Relaxed surfaces of S2NaTa (P63/mmc)

Miller indices refer to the conventional cell with roughly a = 3.4 Å, c = 13.7 Å. A slab's termination, or an adsorbate's site, needn't be the most stable one. Unless it was free, the lattice is the bulk crystal's, which may come from another functional.

A (0001) slab (4 Na, 8 S and 4 Ta atoms), relaxed in r2SCAN:
16
Lattice="3.3967 0 0 0 5.8833 0 0 0 28.9849" pbc="T T F"
Na 0 0.002 7.673
S 1.698 0.998 9.445
S 0 3.904 9.432
Ta 0 1.968 10.97
Ta 1.698 4.895 10.965
S 1.698 0.978 12.521
S 0 3.924 12.522
Na 0 0.002 14.494
Na 1.698 2.94 14.491
S 0 1.964 16.464
S 1.698 4.901 16.463
Ta 1.698 0.974 18.014
Ta 0 3.93 18.02
S 0 1.944 19.54
S 1.698 4.921 19.553
Na 1.698 2.939 21.312

A (0001) slab (2 Na, 4 S and 2 Ta atoms), relaxed in r2SCAN with the first 3 atoms held:
8
Lattice="3.3967 0 0 -1.6984 2.9416 0 0 0 27.014" pbc="T T F"
Na 0 0 12.522
S 1.698 0.981 14.492
Ta 0 1.961 16.043
S 0 1.961 7.515
Ta 1.698 0.981 9.009
S 0 1.961 10.577
S 1.698 0.981 17.591
Na 0 0 19.591
